Relaxed surfaces of K2VTe3O12 (R-3m)

Miller indices refer to the conventional cell with roughly a = 7.3 Å, c = 17.3 Å. A slab's termination, or an adsorbate's site, needn't be the most stable one. Unless it was free, the lattice is the bulk crystal's, which may come from another functional.

A (10-14) slab (6 K, 36 O, 9 Te and 3 V atoms, net moment 1 μB), relaxed in r2SCAN with the first 24 atoms held:
54
Lattice="7.1677 0 0 0 10.0478 0 0 0 26.1188" pbc="T T F"
O 2.195 3.333 11.3
O 4.973 3.333 11.3
O 1.416 0.848 11.365
O 5.752 0.848 11.365
V 3.584 4.577 11.693
Te 0 9.601 11.693
O 1.416 8.307 12.022
O 5.752 8.307 12.022
O 2.195 5.822 12.087
O 4.973 5.822 12.087
K 0 3.192 13.33
O 0 6.288 13.412
O 0 0.201 13.455
O 3.584 3.84 13.451
Te 1.792 7.045 13.453
Te 5.376 7.045 13.453
O 3.584 7.802 13.495
K 3.584 0.849 13.576
O 1.389 8.267 14.819
O 5.779 8.267 14.819
O 2.168 5.782 14.885
O 4.999 5.782 14.885
Te 3.584 4.488 15.213
V 0 9.512 15.213
O 2.66 5.203 6.852
O 0.022 8.905 7.124
K 0.164 4.694 7.39
O 5.127 5.928 7.958
Te 3.752 4.766 8.216
O 4.989 3.258 8.406
V 0.026 9.835 8.399
O 1.457 0.788 8.537
O 5.744 0.782 8.536
O 2.279 3.311 8.522
O 0.003 2.761 9.846
K 4.285 7.871 9.804
Te 1.853 2.124 9.921
Te 5.351 2.105 9.924
O 7.131 8.881 9.898
O 3.605 1.284 9.974
O 3.399 5.348 9.952
O 1.181 0.927 15.263
O 5.004 3.138 15.445
O 5.687 0.641 15.5
O 2.038 3.338 15.567
O 3.411 1.051 16.372
K 7.155 5.332 16.528
K 3.546 8.037 16.499
Te 5.232 1.844 16.839
Te 1.718 1.898 16.777
O 0.195 9.264 16.814
O 7.112 2.636 16.937
O 3.68 4.974 16.966
O 2.064 1.982 18.531

A (10-11) slab (8 K, 48 O, 12 Te and 4 V atoms), relaxed in r2SCAN with the first 18 atoms held:
72
Lattice="7.0414 0 0 -0.2548 12.3398 0 0 0 27.2291" pbc="T T F"
O 3.755 2.221 12.556
O 6.553 2.23 12.596
O 5.112 4.667 12.596
O 0.107 8.39 12.556
O 2.905 8.4 12.596
O 1.464 10.837 12.596
K 1.417 5.001 12.834
K 4.81 11.171 12.834
Te 5.09 3.01 13.615
Te 1.442 9.179 13.615
K 1.722 1.018 14.395
K 5.115 7.188 14.395
O 5.068 1.352 14.633
O 3.627 3.789 14.633
O 1.419 7.522 14.633
O -0.021 9.959 14.633
O 6.424 3.799 14.673
O 2.776 9.969 14.673
Te 5.053 7.199 7.913
K 1.65 4.037 8.648
K 5.627 11.924 8.585
O 5.075 5.498 8.714
O 6.42 8.074 8.74
O 3.507 7.898 8.752
O 0.172 1.869 8.865
O 1.249 11.526 8.865
O 3.001 1.711 8.988
O 3.746 3.831 10.251
O 5.142 1.466 10.424
O 6.582 3.956 10.418
O 1.392 7.601 10.362
O 2.888 9.981 10.353
V 3.383 1.873 10.532
O 0.031 9.894 10.52
Te 1.427 11.303 10.642
Te 6.953 1.997 10.659
Te 5.051 5.033 10.707
Te 3.162 8.149 10.705
V 6.738 8.236 10.797
O 3.55 6.283 11.032
O 6.274 6.421 11.006
O 4.965 8.647 10.988
O 1.661 2.549 11.14
O 0.199 0.115 11.179
O 3.032 0.161 11.16
O 6.333 12.074 16.05
O 4.87 9.64 16.089
O 3.5 12.028 16.069
O 1.567 3.542 16.241
O 0.258 5.768 16.223
O 2.982 5.906 16.198
V 6.835 3.953 16.432
Te 3.37 4.04 16.524
Te 1.481 7.156 16.522
Te 5.105 0.886 16.587
Te 6.62 10.192 16.57
O 6.501 2.295 16.71
V 3.149 10.316 16.697
O -0.05 8.233 16.811
O 1.39 10.723 16.806
O 3.644 2.209 16.876
O 5.139 4.588 16.867
O 2.786 8.358 16.978
O 3.531 10.478 18.241
O 5.283 0.663 18.364
O 6.36 10.32 18.364
O 0.112 4.115 18.489
O 3.025 4.291 18.477
O 1.457 6.691 18.515
K 0.904 0.265 18.644
K 4.882 8.152 18.581
Te 1.479 4.99 19.316

A (10-14) slab (6 K, 36 O, 9 Te and 3 V atoms, net moment 1 μB), relaxed in r2SCAN with the first 18 atoms held:
54
Lattice="7.1677 0 0 0 10.0478 0 0 0 24.8756" pbc="T T F"
K 3.584 8.484 11.3
O 3.584 1.532 11.381
Te 1.792 2.289 11.422
Te 5.376 2.289 11.422
O 3.584 5.493 11.424
O 0 9.132 11.421
O 0 3.046 11.464
K 0 6.141 11.545
O 2.195 3.511 12.788
O 4.973 3.511 12.788
O 1.416 1.026 12.854
O 5.752 1.026 12.854
V 3.584 4.756 13.182
Te 0 9.78 13.182
O 1.416 8.486 13.51
O 5.752 8.486 13.51
O 2.195 6.001 13.576
O 4.973 6.001 13.576
O 3.584 4.672 7.837
O 0 0.673 7.876
Te 1.805 7.271 7.949
Te 5.362 7.271 7.949
O 0 6.425 8.139
O 3.584 8.168 8.162
K 0 3.557 8.411
K 3.584 0.801 8.521
O 1.309 8.747 9.012
O 5.859 8.747 9.012
V 0 10.02 9.333
O 2.163 6.256 9.529
O 5.005 6.256 9.529
Te 3.584 4.897 9.649
O 1.371 1.12 10.017
O 5.796 1.12 10.017
O 2.194 3.556 9.975
O 4.974 3.556 9.975
O 3.584 4.073 14.838
O 0 6.471 14.877
O 3.584 7.985 14.914
O 0 0.468 14.96
Te 1.798 7.251 14.978
Te 5.369 7.251 14.978
K 0 3.776 15.973
O 1.336 8.465 16.313
O 5.832 8.465 16.313
O 2.212 5.965 16.356
O 4.956 5.965 16.356
V 0 9.79 16.576
Te 3.584 4.58 16.659
O 2.233 3.601 17.381
O 4.934 3.601 17.381
O 1.122 0.539 17.573
O 6.046 0.539 17.573
K 3.584 1.366 18.08

A (01-12) slab (6 K, 36 O, 9 Te and 3 V atoms, net moment 1 μB), relaxed in r2SCAN with the first 25 atoms held:
54
Lattice="7.0414 0 0 0 7.1677 0 0 0 30.6269" pbc="T T F"
O 5.577 0 12.303
K 2.231 0 12.713
O 0.021 2.168 12.771
O 4.265 2.195 12.802
O 0.021 4.999 12.771
O 4.265 4.973 12.802
O 2.127 3.584 13.364
Te 0.382 3.584 14.057
V 3.903 3.584 14.057
O 5.679 3.584 14.749
O 0.743 2.168 15.342
O 3.541 2.195 15.311
O 0.743 4.999 15.342
O 3.541 4.973 15.311
K 5.575 0 15.4
O 2.229 0 15.81
Te 2.206 1.792 16.568
Te 2.206 5.376 16.568
O 2.184 3.584 17.325
K 5.88 3.584 17.736
O 0.872 1.389 17.825
O 3.67 1.416 17.794
O 0.872 5.779 17.825
O 3.67 5.752 17.794
O 5.775 0 18.387
O 0.994 0.02 7.808
O 5.614 7.166 8.679
V 0.222 0.005 9.21
Te 3.615 7.166 9.156
O 1.987 7.159 10.155
O 4.105 1.473 10.314
O 6.988 1.523 10.277
O 6.987 5.647 10.278
O 4.106 5.691 10.312
K 1.992 3.593 10.669
O 5.571 3.583 10.819
Te 5.601 1.812 11.532
Te 5.6 5.356 11.53
Te 4.023 0.003 19.08
V 0.467 7.099 19.133
O 2.259 7.134 19.731
O 0.022 1.645 20.062
O 4.366 1.425 20.325
O 4.445 5.665 20.295
O 0.005 6.21 20.423
K 2.247 3.422 20.784
O 5.069 3.472 21.437
Te 5.923 1.773 21.534
Te 5.12 5.425 22.101
O 5.217 0.242 22.464
O 0.196 2.071 22.736
O 3.54 5.214 22.927
O 6.646 5.134 22.996
K 1.531 6.891 23.137

A (01-15) slab (8 K, 48 O, 12 Te and 4 V atoms, net moment 2 μB), relaxed in r2SCAN with the first 30 atoms held:
72
Lattice="7.1677 0 0 3.5839 11.8106 0 0 0 27.5371" pbc="T T F"
O 3.584 0.77 11.784
O 1.416 2.313 11.992
O 5.752 2.313 11.992
K 3.584 8.457 11.974
O 7.168 4.471 12.351
Te 1.792 0.468 12.479
Te 5.376 0.468 12.479
V 7.168 6.373 12.479
O 7.168 8.275 12.608
K 3.584 4.289 12.984
O 5.752 10.433 12.967
O 8.583 10.433 12.967
O 7.168 0.166 13.175
O 5.779 6.168 13.769
O 8.557 6.168 13.769
Te 7.168 9.56 13.977
O 2.195 1.141 14.184
O 4.973 1.141 14.184
O 3.584 7.143 14.778
K 7.168 3.02 14.969
O 5.752 8.687 14.986
O 8.583 8.687 14.986
O 7.168 10.844 15.345
V 3.584 0.936 15.474
Te 5.376 6.841 15.474
Te 8.96 6.841 15.474
O 3.584 2.837 15.602
O 2.168 4.995 15.961
O 4.999 4.995 15.961
K 3.584 10.662 15.979
O 2.394 5.428 7.821
O 1.131 0.133 8.173
Te 3.405 8.881 8.19
O 4.752 7.161 8.335
O 9.64 10.611 8.493
O 7.091 6.174 8.818
K 2.954 2.079 9.072
O 9.263 7.939 9.216
Te 8.949 5.917 9.429
V 3.744 11.639 9.415
O 7.142 1.796 9.64
Te 5.352 5.958 9.61
O 4.416 9.601 9.586
O 5.663 4.075 9.925
O 1.38 4.047 9.971
K 7.227 9.714 10.193
O 3.57 5.642 10.311
O 5.056 11.643 10.751
O 9.413 11.581 10.819
Te 7.148 3.159 10.947
O 8.495 6.53 11.171
O 5.749 6.786 11.199
O 7.124 6.439 16.109
O 5.071 0.669 16.624
O 2.195 0.594 16.9
Te 3.61 4.145 16.972
O 4.923 7.62 17.128
O 9.292 7.43 17.17
O 7.219 1.911 17.724
O 5.056 3.214 17.968
O 2.181 3.314 18.019
Te 5.443 1.334 18.294
O 3.595 5.372 18.391
Te 1.85 1.512 18.49
K 7.886 5.522 18.665
V 4.409 6.991 18.757
K 8.441 9.262 18.963
O 3.693 1.193 19.106
O 9.624 11.673 19.146
O 5.795 6.74 19.573
O 3.471 7.995 19.618
O 1.241 1.294 20.143

A (11-23) slab (8 K, 48 O, 12 Te and 4 V atoms, net moment 2 μB), relaxed in r2SCAN with the first 28 atoms held:
72
Lattice="7.0414 0 0 -3.3933 11.8668 0 0 0 27.6549" pbc="T T F"
O 2.127 2.837 11.911
O 0.021 1.303 11.972
O 4.265 1.34 11.989
K -1.467 6.945 12.238
Te 0.382 3.13 12.538
V 3.903 3.13 12.538
Te 2.206 9.063 12.538
O 2.184 11.007 12.466
O 2.229 7.119 12.61
K -1.162 11.181 12.838
O 3.541 4.919 13.086
O 0.743 4.956 13.103
O 5.679 3.423 13.165
O 0.872 9.23 13.847
O 3.67 9.241 13.808
Te 2.206 5.816 14.055
O 0.743 2.391 14.301
O 3.541 2.402 14.262
O -1.266 8.209 14.944
O 0.872 6.713 15.023
O 3.67 6.676 15.006
K 5.575 0.451 15.272
O 2.184 4.513 15.499
O 2.229 0.625 15.643
Te 2.206 2.569 15.571
V 0.51 8.502 15.571
Te 4.03 8.502 15.571
K -1.162 4.687 15.871
O -2.65 10.032 7.849
O -0.215 3.68 8.138
Te -1.683 6.67 8.188
O 4.343 4.908 8.385
O -0.168 8.199 8.44
O 2.016 9.495 8.828
O 4.066 7.677 9.081
K 1.45 1.7 9.174
V 3.801 9.659 9.271
Te 5.666 3.903 9.508
O 5.545 1.845 9.596
Te 0.301 9.557 9.629
O -0.835 5.902 9.723
O 3.484 11.425 9.957
K 2.142 5.753 10.124
O 0.633 11.413 10.087
O -1.465 9.879 10.156
O 0.1 3.811 10.783
O 4.324 3.97 10.841
Te 5.58 0.479 10.972
O 3.427 8.924 11.179
O 0.661 8.739 11.279
O -2.703 10.387 16.01
O 2.238 8.832 16.157
O 0.061 10.255 16.394
O 0.697 2.836 16.734
O 3.582 2.783 16.971
O 0.026 7.5 17.172
Te -1.386 11.193 17.158
O 4.403 7.872 17.318
O 0.651 0.322 17.916
O 5.589 1.501 18.126
O 3.421 0.133 18.315
V 0.273 2.313 18.371
O -1.643 9.933 18.612
K 2.293 10.347 18.596
Te 3.803 1.938 18.725
Te -0.96 8.119 18.652
K 2.494 6.619 18.941
O -0.322 3.651 18.99
O 1.936 2.348 19.058
O 0.566 8.497 19.574
O -1.972 7.062 19.693
O 4.276 2.531 20.333

A (10-17) slab (10 K, 60 O, 15 Te and 5 V atoms, net moment 1 μB), relaxed in r2SCAN with the first 35 atoms held:
90
Lattice="7.1677 0 0 -3.5839 15.5642 0 0 0 26.6564" pbc="T T F"
Te 1.792 4.251 11.333
Te 5.376 4.251 11.333
V 3.584 12.033 11.333
O 3.584 4.978 11.545
O -2.195 13.156 11.999
O 2.195 13.156 11.999
O 0 7.372 12.06
K 3.584 7.975 12.324
O 2.168 2.697 12.443
O 4.999 2.697 12.443
O 2.168 0.028 12.497
O 4.999 0.028 12.497
Te 3.584 1.362 12.47
K 0 10.313 12.615
O 1.389 5.133 12.941
O 5.779 5.133 12.941
O 3.584 10.917 12.879
O 0 13.31 13.394
V 0 6.256 13.606
Te -1.792 14.038 13.606
Te 1.792 14.038 13.606
O 3.584 14.766 13.817
O 3.584 1.595 14.332
O -1.389 7.379 14.271
O 1.389 7.379 14.271
K 0 2.199 14.596
Te 3.584 11.15 14.742
O -2.168 12.484 14.715
O 2.168 12.484 14.715
O -2.168 9.815 14.769
O 2.168 9.815 14.769
K 3.584 4.537 14.887
O 0 5.141 15.151
O -1.389 14.92 15.213
O 1.389 14.92 15.213
O -2.593 13.724 6.833
O 2.198 11.682 7.726
O 3.585 1.789 7.784
K 6.171 1.615 7.936
O -2.208 11.456 8.049
Te 3.386 13.09 8.022
K -0.217 13.41 8.017
O 2.202 14.468 8.222
O 0.166 7.427 8.372
K 3.712 5.712 8.604
O 3.855 9.097 8.817
Te 1.86 9.807 8.894
O 1.384 0.95 8.961
V 2.753 1.824 9.176
O 0.03 10.693 9.151
Te -1.779 10.116 9.269
O 2.217 3.501 9.644
O 4.998 3.475 9.727
O 3.909 13.13 9.85
Te 0.085 7.216 10.174
O -1.352 5.913 10.287
O 1.481 5.858 10.28
O -1.289 8.618 10.366
O 1.522 8.593 10.416
O 2.472 10.995 10.357
O 3.657 1.126 10.59
K 7.049 0.062 10.858
O -2.123 10.94 10.884
O 0.036 3.53 11.209
O 3.615 7.499 15.595
Te -1.793 8.232 15.94
Te 1.823 8.249 15.935
V 3.637 0.248 16.138
O -0.008 8.934 16.078
O 3.502 11.464 16.597
O 2.265 1.468 16.667
O 1.448 3.931 16.657
O 4.883 1.495 16.782
O 5.707 3.953 16.767
Te 0.015 5.317 17.014
O -1.391 6.637 17.002
O 1.409 6.631 16.988
K -2.616 13.877 17.324
O 2.293 9.124 17.443
O -0.037 14.891 17.439
O 5.007 9.063 17.572
O 0 1.693 17.811
Te 1.735 2.642 18.003
Te 5.424 2.667 18.14
V 4.005 10.563 18.122
O 3.511 3.186 18.588
O -1.923 11.534 18.585
O 0.08 4.75 18.761
K 0.356 10.198 18.755
O 2.958 10.652 19.356

A (12-32) slab (20 K, 120 O, 30 Te and 10 V atoms, net moment 2 μB), relaxed in r2SCAN with the first 64 atoms held:
180
Lattice="12.1224 0 0 -4.2381 18.4844 0 0 0 26.9873" pbc="T T F"
O 9.732 2.523 11.546
O 1.552 11.766 11.546
O 3.227 0.483 11.81
O 4.819 4.111 11.796
K 5.884 6.908 11.836
O 7.169 9.725 11.81
O 8.761 13.353 11.796
K -2.296 16.15 11.836
O 0.421 6.733 12.052
O 4.363 15.975 12.052
O 10.88 4.736 12.305
O 2.7 13.978 12.305
O 7.303 3.603 12.42
Te 3.031 4.169 12.362
Te 9.092 4.169 12.362
O -0.877 12.845 12.42
Te 0.912 13.411 12.362
Te 6.973 13.411 12.362
O 5.64 1.606 12.673
O 9.583 10.848 12.673
K 0.177 1.43 12.889
O 1.242 4.228 12.929
O 2.834 7.855 12.915
K 4.119 10.673 12.889
O 5.184 13.47 12.929
O 6.776 17.098 12.915
O 8.451 5.815 13.179
O 0.271 15.057 13.179
O 8.895 8.439 13.39
O 0.715 17.681 13.39
Te 4.09 0.938 13.494
V 0 5.559 13.494
Te 8.032 10.18 13.494
V 3.942 14.801 13.494
O 3.227 2.679 13.597
O 7.169 11.921 13.597
O 3.671 5.303 13.808
O 7.613 14.545 13.808
K 8.003 0.445 14.099
O 9.288 3.262 14.073
O -1.242 6.89 14.059
K -0.177 9.687 14.099
O 1.108 12.505 14.073
O 2.7 16.132 14.059
O 2.54 0.27 14.314
O 6.482 9.512 14.314
Te 3.031 6.949 14.625
Te 9.092 6.949 14.625
O 4.819 7.515 14.567
Te 0.912 16.191 14.625
Te 6.973 16.191 14.625
O -3.361 16.757 14.567
O 1.242 6.382 14.682
O 5.184 15.624 14.682
O -0.421 4.385 14.936
O 3.521 13.627 14.936
O 4.953 1.393 15.177
K 6.238 4.21 15.151
O 7.303 7.007 15.191
O 8.895 10.635 15.177
K -1.942 13.452 15.151
O -0.877 16.249 15.191
O 2.39 8.594 15.441
O 6.332 17.837 15.441
O 0.174 14.57 7.48
O 7.002 5.254 7.846
O 4.544 8.937 7.932
O 6.824 17.928 7.852
Te 4.236 16.981 8.026
Te -1.065 17.054 8.071
O -2.86 17.527 8.059
O 9.84 5.461 8.266
O 2.942 2.147 8.383
K 4.35 4.538 8.522
O 6.687 11.535 8.464
O 2.565 16.55 8.531
O 8.491 0.317 8.604
O 0.142 9.697 8.663
O 8.997 2.873 8.803
K 7.91 13.763 8.846
Te 8.34 4.679 8.9
K 10.106 8.222 8.884
O 0.868 12.371 8.993
Te -0.216 13.924 9.11
V 7.808 18.354 9.057
O 7.513 8.893 9.348
V 3.961 9.337 9.34
O 2.692 10.587 9.275
O -1.323 15.661 9.332
O -0.373 18.169 9.43
O 1.222 7.01 9.513
O 5.172 16.106 9.479
O -1.762 13.116 9.649
O 10.971 1.271 9.655
K -0.032 4.679 9.771
O 6.739 3.809 9.923
Te 7.004 10.526 9.942
Te 3.033 1.42 10.037
Te 0.902 10.632 9.983
K 3.94 13.018 9.966
O 1.288 0.737 10.087
Te 9.114 1.412 10.077
O 4.867 2.014 10.205
O 8.825 11.214 10.203
O 3.636 7.928 10.35
O 5.118 10.173 10.336
O 7.488 17.224 10.36
O 8.819 5.173 10.696
O 0.7 14.499 10.669
O 7.374 1.436 10.763
O -0.82 10.861 10.818
O 2.396 3.021 10.945
O 6.414 12.304 10.925
K 1.893 17.355 10.994
Te 1.923 7.382 11.136
O 6.8 14.926 11.134
V 6.081 2.838 11.171
O 2.86 5.627 11.155
Te 5.895 16.599 11.245
O 1.33 9.255 11.315
V -2.14 11.888 11.283
O 5.086 18.343 11.254
O 10.979 2.017 15.733
Te 10.169 3.761 15.742
V 6.082 8.472 15.705
O 2.612 11.105 15.672
O 1.082 14.733 15.832
V -2.138 17.522 15.817
O 9.265 5.434 15.854
Te 2.019 12.978 15.851
K 2.049 3.005 15.994
O 1.547 17.339 16.042
O 9.65 8.056 16.062
O 0.806 0.44 16.225
O 4.762 9.499 16.169
O 3.242 5.861 16.318
O 7.246 15.187 16.292
O 8.577 3.136 16.628
O 0.306 12.432 16.637
O -1.176 10.187 16.651
O 7.24 9.146 16.784
O -0.925 18.346 16.782
Te 11.189 0.464 16.91
O 6.893 1.138 16.9
Te 5.147 0.456 16.951
K 0.002 7.342 17.021
Te 3.04 9.728 17.005
Te 9.06 9.834 17.045
O -2.797 16.551 17.064
K 3.974 15.681 17.216
O 9.331 0.605 17.333
O 5.704 7.244 17.338
O 10.893 4.254 17.508
O 2.72 13.35 17.474
O 4.315 2.191 17.557
V -0.018 11.023 17.647
O 8.552 11.467 17.639
O 5.265 4.699 17.655
O 1.25 9.773 17.713
V 8.256 2.006 17.93
Te 4.158 6.436 17.877
O 3.074 7.989 17.994
K 8.154 6.597 18.142
K 5.958 12.138 18.103
Te 7.725 15.68 18.088
O 7.068 17.487 18.184
O 3.801 10.663 18.324
O -0.311 1.559 18.384
O 1.377 3.81 18.456
O 9.378 8.825 18.523
K -0.408 15.822 18.465
O 1 18.213 18.605
O 6.225 14.899 18.721
O 6.802 2.833 18.928
Te 5.007 3.306 18.916
Te -0.294 3.379 18.961
O 9.241 2.432 19.136
O -0.602 11.423 19.055
O -3.059 15.106 19.141
O 3.768 5.79 19.507
